Relaxed structures from a DFT study of Mg on Ga's site at the threading screw (c-type) dislocation in GaN (P63mc)

They can include metastable forms and reference structures, such as a clean host or a free molecule. Learned potentials proposed many of the starting structures, and made any amorphous part.

The defect in the dipole's cell (Ga335MgN336, charge -1), relaxed in r2SCAN:
672
Lattice="17.5781 -19.2567 2.5678 20.6375 19.2567 -2.5087 0 0 10.3674" pbc="T T T"
N 15.384 13.298 -1.391
N 16.968 10.534 -1.337
N 23.314 10.563 -1.304
N 24.897 13.328 -1.292
N 20.139 10.553 -1.242
N 18.548 13.313 -1.189
N 21.723 13.324 -1.161
N 23.294 16.092 -0.991
Ga 13.75 8.701 -0.913
Ga 26.522 8.725 -0.892
N 20.119 16.083 -0.949
Ga 15.346 11.454 -0.798
Ga 15.344 5.951 -0.654
Ga 24.923 5.982 -0.68
Ga 16.941 8.703 -0.68
Ga 23.33 8.725 -0.668
Ga 24.926 11.474 -0.733
Ga 20.135 8.718 -0.596
Ga 18.535 11.46 -0.618
Ga 21.731 11.469 -0.597
Ga 16.933 14.209 -0.574
Ga 18.541 5.963 -0.506
Ga 21.732 5.979 -0.51
Ga 20.127 14.212 -0.461
Ga 23.322 14.22 -0.51
Ga 16.953 3.213 -0.322
Ga 20.144 3.223 -0.273
Ga 23.324 3.245 -0.338
N 4.249 3.24 -0.25
Ga 18.516 16.956 -0.243
Ga 21.704 16.964 -0.226
Ga 12.197 0.462 0.024
Ga 15.384 0.467 -0.004
Ga 18.567 0.469 0.01
Ga 21.737 0.478 0.023
Ga 24.865 0.517 0.008
N 32.816 3.211 -0.01
N 7.495 3.23 0.061
N 9.263 0.387 0.237
Ga 2.633 2.287 0.231
Ga 17.009 -2.285 0.327
Ga 23.39 -2.26 0.398
Ga 5.828 2.286 0.354
Ga 34.457 2.259 0.375
N 28.267 -3.166 0.489
Ga 13.826 -2.284 0.484
N 9.052 5.95 0.507
N 31.236 5.973 0.464
Ga 31.25 2.239 0.627
N 29.602 3.236 0.614
Ga 26.574 -2.233 0.68
N 10.62 8.704 0.701
N 29.657 8.732 0.73
Ga 24.984 -5.007 0.803
N 8.948 -3.147 0.776
N 10.737 3.214 0.812
Ga 32.868 5.012 0.839
N 7.431 -5.926 0.918
Ga 12.244 -5.024 0.908
Ga 10.635 -2.245 0.939
Ga 9.05 2.385 0.875
Ga 7.394 5.033 0.876
N 28.066 5.968 0.921
N 12.22 5.945 0.976
N 13.793 8.696 1.043
Ga 10.651 -7.772 1.139
Ga 26.57 -7.774 1.089
N 31.393 -3.171 1.142
N 26.486 8.733 1.064
Ga 28.155 -4.987 1.202
Ga 8.986 7.781 1.154
N 15.392 11.441 1.156
N 24.9 11.497 1.222
N 5.814 -3.165 1.315
N 26.502 3.176 1.333
Ga 29.717 5.023 1.299
N 15.37 5.921 1.303
N 24.904 5.958 1.275
N 16.963 8.688 1.274
N 23.314 8.723 1.287
N 18.553 11.466 1.336
Ga 9.064 -4.986 1.362
N 13.798 3.137 1.443
Ga 10.582 5.025 1.395
N 18.549 5.935 1.449
N 21.724 5.956 1.444
N 20.136 8.71 1.357
N 21.726 11.481 1.357
N 16.977 14.227 1.38
N 23.31 14.252 1.445
Ga 7.478 -7.773 1.495
Ga 29.74 -7.784 1.451
N 34.525 -3.172 1.515
Ga 29.746 -2.198 1.527
Ga 12.163 7.789 1.541
Ga 28.114 7.799 1.538
N 20.139 14.237 1.493
N 28.347 0.405 1.644
N 16.968 3.166 1.635
N 23.316 3.206 1.616
Ga 13.755 10.538 1.65
Ga 31.328 -5.034 1.684
N 7.162 -0.373 1.664
N 20.146 3.182 1.682
Ga 26.523 10.563 1.713
N 18.548 16.994 1.71
N 21.714 17.002 1.729
Ga 5.877 -5.033 1.784
N 4.165 -0.391 1.806
Ga 28.144 2.292 1.815
Ga 26.53 5.046 1.809
Ga 15.346 7.783 1.843
Ga 24.932 7.807 1.845
Ga 15.367 13.259 1.84
Ga 7.397 -2.254 1.889
N 1.026 -0.41 1.852
N 32.9 -0.377 1.858
N 36.075 -0.412 1.917
N 24.902 0.454 1.928
Ga 13.751 5.028 1.872
Ga 16.95 10.528 1.894
Ga 23.334 10.558 1.926
Ga 24.929 13.316 1.935
N 29.613 -0.266 2.016
N 12.248 0.29 1.98
N 15.408 0.394 1.952
N 18.578 0.418 1.965
N 21.75 0.425 1.977
Ga 18.544 7.791 1.999
Ga 21.736 7.808 2.002
Ga 20.139 10.548 1.988
Ga 18.54 13.289 2.04
Ga 32.905 -2.293 2.145
Ga 12.229 2.219 2.059
Ga 16.949 5.042 2.101
Ga 23.333 5.066 2.085
Ga 21.733 13.302 2.068
N 18.612 -16.024 2.249
Ga 4.249 -2.281 2.188
N 2.62 2.351 2.188
Ga 20.145 5.051 2.164
Ga 23.321 16.056 2.236
N 15.4 -16.03 2.3
N 17.014 -2.338 2.282
N 20.205 -2.329 2.268
Ga 8.805 0.342 2.311
Ga 15.38 2.288 2.321
Ga 24.921 2.306 2.277
N 34.447 2.342 2.335
N 5.805 2.379 2.304
Ga 20.125 16.042 2.279
N 13.835 -2.362 2.436
N 23.413 -2.322 2.355
Ga 18.563 2.299 2.4
Ga 21.751 2.307 2.395
N 17.002 -13.291 2.5
N 20.212 -13.286 2.511
N 18.611 -5.073 2.489
N 21.809 -5.065 2.542
N 13.791 -13.293 2.648
N 18.608 -10.55 2.607
N 17.01 -7.815 2.632
N 20.211 -7.808 2.622
N 15.418 -5.081 2.586
N 26.661 -2.398 2.627
Ga 2.601 0.461 2.589
Ga 5.717 0.473 2.585
N 31.234 2.424 2.618
N 23.425 -13.29 2.694
N 15.403 -10.554 2.682
N 21.814 -10.549 2.688
Ga 17.003 -0.454 2.704
Ga 20.178 -0.446 2.707
Ga 23.381 -0.417 2.725
Ga 34.487 0.44 2.682
Ga 31.38 0.543 2.663
Ga 37.657 0.452 2.664
Ga 17.015 -16.976 2.798
N 13.813 -7.816 2.794
N 23.411 -7.806 2.763
N 25.002 -5.064 2.755
Ga 13.844 -0.46 2.756
Mg 26.626 -0.366 2.756
N 8.963 2.268 2.831
N 7.422 5.06 2.829
N 32.848 5.079 2.795
N 25.016 -10.552 2.922
N 12.202 -10.536 2.905
N 12.232 -5.092 2.861
N 10.679 -2.422 2.9
N 26.603 -7.801 3.045
Ga 18.619 -3.202 2.982
Ga 21.812 -3.185 3.021
Ga 4.202 3.212 2.977
Ga 15.416 -14.231 3.12
Ga 18.607 -14.223 3.058
Ga 21.793 -14.22 3.148
N 10.61 -7.772 3.096
Ga 15.445 -3.211 3.07
Ga 10.716 -0.535 3.109
N 9.032 7.767 3.113
Ga 17.015 -11.473 3.236
Ga 20.202 -11.467 3.242
Ga 17.028 -5.962 3.206
Ga 20.211 -5.95 3.188
N 28.211 -5.075 3.158
Ga 25.025 -3.161 3.205
Ga 32.868 3.195 3.212
Ga 15.43 -8.723 3.341
Ga 18.614 -8.713 3.259
Ga 21.797 -8.708 3.328
Ga 23.391 -5.943 3.322
N 9.011 -4.992 3.323
Ga 7.378 3.18 3.273
N 29.629 5.025 3.262
Ga 13.826 -11.475 3.383
Ga 23.385 -11.466 3.406
N 29.789 -7.802 3.408
Ga 13.854 -5.976 3.384
Ga 12.303 -3.242 3.366
N 10.627 4.971 3.357
Ga 24.976 -8.708 3.545
N 7.434 -7.754 3.453
N 29.921 -2.486 3.469
N 12.204 7.753 3.499
N 28.068 7.794 3.496
Ga 12.24 -8.707 3.568
Ga 26.558 -5.946 3.613
N 31.418 -5.089 3.632
N 13.792 10.528 3.606
Ga 10.652 -11.469 3.674
Ga 10.656 -5.936 3.726
N 5.845 -4.981 3.742
Ga 28.159 -3.221 3.695
Ga 8.979 5.928 3.731
Ga 31.284 5.936 3.69
N 26.488 10.563 3.669
N 7.429 -2.173 3.848
N 27.936 2.218 3.785
N 13.795 4.986 3.83
N 26.46 5.036 3.765
N 15.377 7.764 3.798
N 24.896 7.801 3.8
N 16.967 10.535 3.847
N 15.383 13.299 3.792
Ga 9.064 -8.698 3.898
Ga 28.15 -8.71 3.874
Ga 29.604 3.191 3.864
Ga 10.573 8.703 3.928
N 20.139 10.553 3.942
N 23.314 10.562 3.88
N 24.897 13.328 3.892
Ga 29.746 -5.965 4.037
Ga 9.08 -3.167 3.981
N 12.241 2.177 4.004
Ga 10.566 3.14 4.005
N 23.303 5.039 4.039
N 18.553 7.78 3.952
N 21.724 7.796 3.955
Ga 29.701 8.714 3.957
N 18.547 13.314 3.995
N 21.723 13.324 4.023
Ga 7.478 -5.932 4.145
N 32.986 -2.265 4.093
N 4.255 -2.233 4.143
Ga 29.716 -0.691 4.081
N 16.965 5.012 4.055
N 20.138 5.028 4.118
Ga 28.103 5.963 4.149
N 24.867 2.269 4.239
Ga 12.154 5.934 4.203
N 20.116 16.084 4.235
N 23.293 16.092 4.193
N 15.381 2.247 4.276
Ga 13.75 8.701 4.271
Ga 26.522 8.723 4.292
Ga 31.38 -3.299 4.386
N 18.555 2.265 4.355
N 21.723 2.274 4.351
Ga 15.346 11.454 4.385
Ga 5.896 -3.177 4.54
N 2.645 0.501 4.541
N 5.849 0.534 4.518
Ga 15.344 5.95 4.529
Ga 24.923 5.979 4.504
Ga 16.941 8.703 4.503
Ga 23.33 8.724 4.516
Ga 24.926 11.473 4.45
N 31.308 0.416 4.626
N 34.496 0.482 4.636
N 37.674 0.491 4.618
Ga 26.5 3.233 4.558
Ga 20.135 8.717 4.588
Ga 18.535 11.461 4.566
Ga 21.731 11.469 4.587
Ga 16.932 14.211 4.61
Ga 34.517 -3.227 4.741
N 13.774 -0.509 4.713
N 16.973 -0.492 4.659
N 20.151 -0.485 4.662
N 23.305 -0.485 4.688
Ga 13.743 3.2 4.665
Ga 18.542 5.963 4.678
Ga 21.733 5.976 4.674
Ga 20.126 14.213 4.723
Ga 23.321 14.22 4.674
N 17.008 -16.918 4.755
N 26.391 -0.54 4.817
Ga 23.327 3.233 4.841
N 18.598 -3.229 4.938
Ga 7.506 -0.404 4.903
N 4.249 3.24 4.934
Ga 16.953 3.213 4.861
Ga 20.145 3.222 4.909
Ga 18.513 16.956 4.94
N 18.605 -14.176 5.013
N 15.392 -3.233 5.026
N 21.802 -3.227 4.979
Ga 4.257 -0.45 5.04
Ga 27.982 0.445 4.956
Ga 21.703 16.964 4.958
N 15.405 -14.181 5.076
N 21.802 -14.167 5.102
N 20.211 -5.966 5.143
Ga 1.056 -0.462 5.081
Ga 32.885 -0.501 5.071
Ga 36.083 -0.475 5.143
N 10.465 -0.406 5.09
N 17.006 -11.444 5.19
N 20.209 -11.44 5.195
N 18.61 -8.705 5.213
N 17.005 -5.969 5.161
N 25.013 -3.235 5.171
Ga 12.197 0.462 5.208
Ga 15.384 0.467 5.18
Ga 18.567 0.469 5.193
Ga 21.739 0.478 5.2
Ga 24.888 0.482 5.194
N 7.495 3.23 5.245
N 32.811 3.21 5.174
N 13.804 -11.444 5.338
N 15.405 -8.707 5.296
N 21.814 -8.707 5.283
N 13.796 -5.965 5.341
N 23.416 -5.97 5.279
N 12.167 -3.207 5.329
N 23.411 -11.449 5.361
N 9.263 0.387 5.421
Ga 2.632 2.288 5.415
Ga 15.415 -16.062 5.526
Ga 18.601 -16.051 5.477
N 12.199 -8.704 5.524
N 25.017 -8.718 5.502
Ga 17.009 -2.285 5.511
Ga 20.198 -2.28 5.494
Ga 5.828 2.286 5.538
N 10.607 -11.466 5.632
N 26.621 -5.959 5.575
Ga 23.389 -2.268 5.571
Ga 34.455 2.259 5.558
N 31.23 5.964 5.647
Ga 17.01 -13.304 5.729
Ga 20.194 -13.296 5.74
N 10.591 -5.936 5.685
Ga 18.612 -5.035 5.719
N 28.251 -3.174 5.672
Ga 13.826 -2.284 5.668
N 9.052 5.95 5.69
Ga 18.607 -10.545 5.837
N 28.199 -8.728 5.833
Ga 15.427 -5.039 5.817
Ga 21.8 -5.028 5.77
Ga 26.557 -2.232 5.822
Ga 31.248 2.229 5.805
N 29.578 3.206 5.808
Ga 13.829 -13.305 5.874
Ga 23.377 -13.301 5.92
Ga 15.423 -10.55 5.912
Ga 21.793 -10.542 5.917
N 9.02 -8.701 5.854
Ga 17.019 -7.792 5.862
Ga 20.205 -7.787 5.851
N 10.62 8.704 5.885
N 29.656 8.729 5.913
Ga 13.833 -7.794 6.025
Ga 23.391 -7.785 5.992
N 29.795 -5.955 5.995
Ga 24.979 -5.016 5.979
N 8.948 -3.147 5.96
N 10.738 3.214 5.996
Ga 32.867 5.01 6.023
Ga 24.98 -10.55 6.149
Ga 12.236 -10.55 6.132
N 7.431 -5.927 6.102
Ga 12.244 -5.025 6.092
Ga 10.634 -2.245 6.123
Ga 9.05 2.385 6.059
Ga 7.394 5.033 6.059
N 28.063 5.963 6.103
N 12.221 5.945 6.16
N 13.792 8.697 6.227
N 26.486 8.73 6.248
Ga 10.65 -7.773 6.323
Ga 26.569 -7.778 6.271
N 31.386 -3.169 6.32
Ga 8.986 7.782 6.338
N 15.393 11.439 6.339
Ga 28.152 -4.992 6.375
N 24.9 11.496 6.406
Ga 9.063 -4.987 6.546
N 5.814 -3.165 6.499
N 26.492 3.171 6.518
Ga 29.711 5.012 6.479
N 15.37 5.921 6.486
N 24.902 5.955 6.459
N 16.964 8.687 6.457
N 20.137 8.708 6.541
N 23.314 8.721 6.47
N 18.554 11.465 6.52
N 21.726 11.48 6.54
Ga 29.74 -7.786 6.634
N 13.798 3.137 6.626
Ga 10.582 5.025 6.579
N 18.55 5.934 6.633
N 21.727 5.95 6.628
N 16.978 14.226 6.564
N 23.31 14.252 6.629
Ga 7.478 -7.774 6.679
N 34.52 -3.169 6.699
Ga 29.73 -2.215 6.706
Ga 12.163 7.789 6.725
Ga 28.114 7.795 6.722
N 20.14 14.236 6.677
N 7.162 -0.373 6.848
N 16.969 3.166 6.819
N 23.325 3.186 6.798
Ga 13.755 10.539 6.833
Ga 31.326 -5.032 6.865
N 28.274 0.353 6.915
N 20.15 3.179 6.866
Ga 26.523 10.562 6.897
N 18.55 16.994 6.894
N 21.715 17.001 6.912
Ga 5.877 -5.033 6.967
N 1.024 -0.41 7.036
N 4.164 -0.391 6.99
N 32.879 -0.373 7.043
Ga 28.126 2.286 7.011
Ga 26.529 5.046 6.992
Ga 15.346 7.783 7.026
Ga 24.931 7.805 7.029
Ga 15.369 13.256 7.024
Ga 7.397 -2.254 7.073
N 36.069 -0.411 7.101
N 15.41 0.394 7.136
N 18.583 0.418 7.149
Ga 13.751 5.028 7.056
Ga 16.95 10.527 7.077
Ga 23.334 10.557 7.109
Ga 24.929 13.316 7.119
N 29.568 -0.286 7.22
N 12.249 0.29 7.164
N 21.765 0.424 7.158
N 24.96 0.417 7.171
Ga 12.23 2.219 7.242
Ga 18.544 7.79 7.183
Ga 21.738 7.804 7.185
Ga 20.139 10.547 7.172
Ga 18.541 13.288 7.224
Ga 32.897 -2.291 7.327
Ga 16.949 5.041 7.285
Ga 20.145 5.049 7.349
Ga 23.336 5.057 7.267
Ga 21.733 13.301 7.252
N 18.611 -16.024 7.433
Ga 4.248 -2.281 7.371
N 2.62 2.351 7.371
Ga 23.322 16.056 7.419
N 15.398 -16.031 7.483
N 17.015 -2.338 7.466
N 20.208 -2.328 7.451
N 23.414 -2.328 7.533
Ga 8.805 0.342 7.494
Ga 15.381 2.288 7.505
Ga 24.934 2.312 7.47
N 34.447 2.343 7.518
N 5.805 2.379 7.488
Ga 20.127 16.042 7.463
N 13.836 -2.362 7.62
Ga 18.564 2.299 7.584
Ga 21.752 2.305 7.583
N 17.001 -13.291 7.684
N 20.212 -13.285 7.695
N 18.612 -5.073 7.673
N 21.811 -5.065 7.726
N 13.789 -13.294 7.831
N 18.608 -10.55 7.791
N 17.01 -7.815 7.816
N 20.212 -7.808 7.805
N 15.418 -5.082 7.77
N 26.653 -2.348 7.806
Ga 2.6 0.461 7.772
Ga 5.717 0.473 7.769
Ga 37.653 0.452 7.847
N 31.234 2.428 7.797
N 23.425 -13.289 7.878
N 15.402 -10.555 7.866
N 21.815 -10.547 7.872
N 23.414 -7.802 7.947
N 25.011 -5.053 7.937
Ga 13.845 -0.46 7.94
Ga 17.005 -0.454 7.888
Ga 20.183 -0.446 7.891
Ga 23.366 -0.435 7.923
Ga 34.478 0.441 7.864
Ga 31.363 0.548 7.863
Ga 17.014 -16.975 7.982
N 13.812 -7.817 7.978
N 12.232 -5.092 8.045
Ga 26.573 -0.432 7.958
N 8.963 2.268 8.014
N 7.422 5.06 8.013
N 32.849 5.08 7.979
N 25.016 -10.551 8.106
N 12.199 -10.54 8.089
N 10.679 -2.422 8.083
Ga 18.606 -14.222 8.242
N 26.603 -7.799 8.228
Ga 18.619 -3.201 8.166
Ga 21.81 -3.188 8.207
Ga 4.202 3.212 8.16
Ga 15.415 -14.231 8.304
Ga 21.793 -14.22 8.332
N 10.609 -7.773 8.28
N 28.203 -5.064 8.336
Ga 15.445 -3.211 8.253
Ga 10.717 -0.536 8.292
N 9.032 7.768 8.296
Ga 17.015 -11.474 8.42
Ga 20.202 -11.466 8.426
Ga 18.615 -8.713 8.443
Ga 17.029 -5.962 8.39
Ga 20.211 -5.951 8.372
Ga 25.009 -3.165 8.394
Ga 32.871 3.196 8.396
N 29.636 5.044 8.437
Ga 15.43 -8.723 8.525
Ga 21.799 -8.706 8.512
Ga 23.394 -5.94 8.505
N 9.011 -4.993 8.507
Ga 12.303 -3.242 8.549
Ga 7.377 3.18 8.457
N 10.627 4.972 8.54
Ga 13.826 -11.476 8.567
Ga 23.385 -11.466 8.59
N 7.434 -7.756 8.637
N 29.787 -7.799 8.591
Ga 13.854 -5.976 8.568
N 29.936 -2.503 8.646
Ga 24.977 -8.708 8.729
N 12.204 7.753 8.683
N 28.069 7.798 8.679
Ga 12.239 -8.709 8.751
Ga 26.56 -5.946 8.801
N 31.421 -5.093 8.814
N 13.792 10.529 8.789
Ga 10.649 -11.473 8.857
Ga 10.656 -5.937 8.909
N 5.846 -4.982 8.926
Ga 28.184 -3.227 8.902
N 26.463 5.044 8.947
Ga 8.979 5.928 8.914
Ga 31.289 5.945 8.873
N 26.489 10.565 8.853
N 7.43 -2.173 9.032
N 27.964 2.262 8.962
Ga 29.629 3.22 9.044
N 13.795 4.986 9.014
N 15.377 7.764 8.982
N 24.896 7.804 8.983
Ga 9.063 -8.7 9.081
Ga 28.15 -8.71 9.059
N 18.553 7.78 9.136
N 21.724 7.798 9.138
Ga 10.573 8.704 9.112
Ga 29.703 8.717 9.14
Ga 29.746 -5.962 9.22
Ga 9.08 -3.167 9.164
N 12.241 2.177 9.187
Ga 10.566 3.14 9.189
N 16.965 5.012 9.239
N 23.302 5.045 9.219
Ga 7.478 -5.933 9.329
N 32.989 -2.265 9.276
N 4.256 -2.234 9.327
Ga 29.729 -0.721 9.279
N 20.138 5.028 9.302
Ga 28.107 5.969 9.333
N 24.869 2.294 9.416
Ga 12.154 5.934 9.387
N 15.381 2.247 9.459
N 18.555 2.265 9.538
N 21.724 2.275 9.536
Ga 31.392 -3.308 9.576
Ga 5.896 -3.178 9.724
N 2.646 0.501 9.725
N 5.849 0.534 9.701
Ga 26.507 3.247 9.746
N 16.973 -0.492 9.842
N 20.151 -0.485 9.844
N 31.314 0.417 9.815
N 34.501 0.483 9.817
N 37.676 0.491 9.801
Ga 13.743 3.201 9.849
N 17.007 -16.918 9.939
Ga 34.521 -3.227 9.925
N 13.774 -0.509 9.896
N 23.3 -0.488 9.864
N 26.404 -0.467 9.922
N 18.599 -3.228 10.122
Ga 7.507 -0.404 10.086
Ga 28.032 0.511 10.09
N 18.605 -14.175 10.197
N 15.392 -3.233 10.21
N 21.807 -3.224 10.164
Ga 4.258 -0.45 10.223
N 15.406 -14.181 10.259
N 21.802 -14.167 10.286
N 17.006 -5.968 10.344
N 20.213 -5.965 10.326
Ga 1.056 -0.462 10.264
Ga 32.892 -0.5 10.256
Ga 36.085 -0.475 10.326
N 10.465 -0.406 10.273
N 17.007 -11.444 10.374
N 20.209 -11.439 10.379
N 18.611 -8.704 10.396
N 25.026 -3.213 10.352
N 13.805 -11.443 10.522
N 23.412 -11.448 10.545
N 15.405 -8.706 10.479
N 21.816 -8.704 10.467
N 13.797 -5.964 10.524
N 23.423 -5.962 10.461
N 12.167 -3.207 10.513
Ga 15.414 -16.062 10.709
Ga 18.601 -16.051 10.661
N 12.2 -8.701 10.708
N 25.018 -8.716 10.686
Ga 20.199 -2.279 10.679
N 10.609 -11.46 10.814
N 26.625 -5.953 10.76
Ga 17.011 -13.304 10.913
Ga 20.194 -13.296 10.924
N 10.592 -5.935 10.869
Ga 18.613 -5.035 10.903
Ga 18.608 -10.545 11.021
N 9.021 -8.699 11.038
N 28.2 -8.726 11.016
Ga 17.02 -7.792 11.046
Ga 20.206 -7.786 11.035
Ga 15.428 -5.039 11
Ga 21.802 -5.026 10.955
Ga 13.83 -13.304 11.058
Ga 23.377 -13.3 11.104
Ga 15.424 -10.549 11.096
Ga 21.794 -10.541 11.101
Ga 13.834 -7.793 11.208
Ga 23.393 -7.781 11.176
N 29.795 -5.953 11.177
Ga 12.238 -10.547 11.316
Ga 24.98 -10.549 11.333
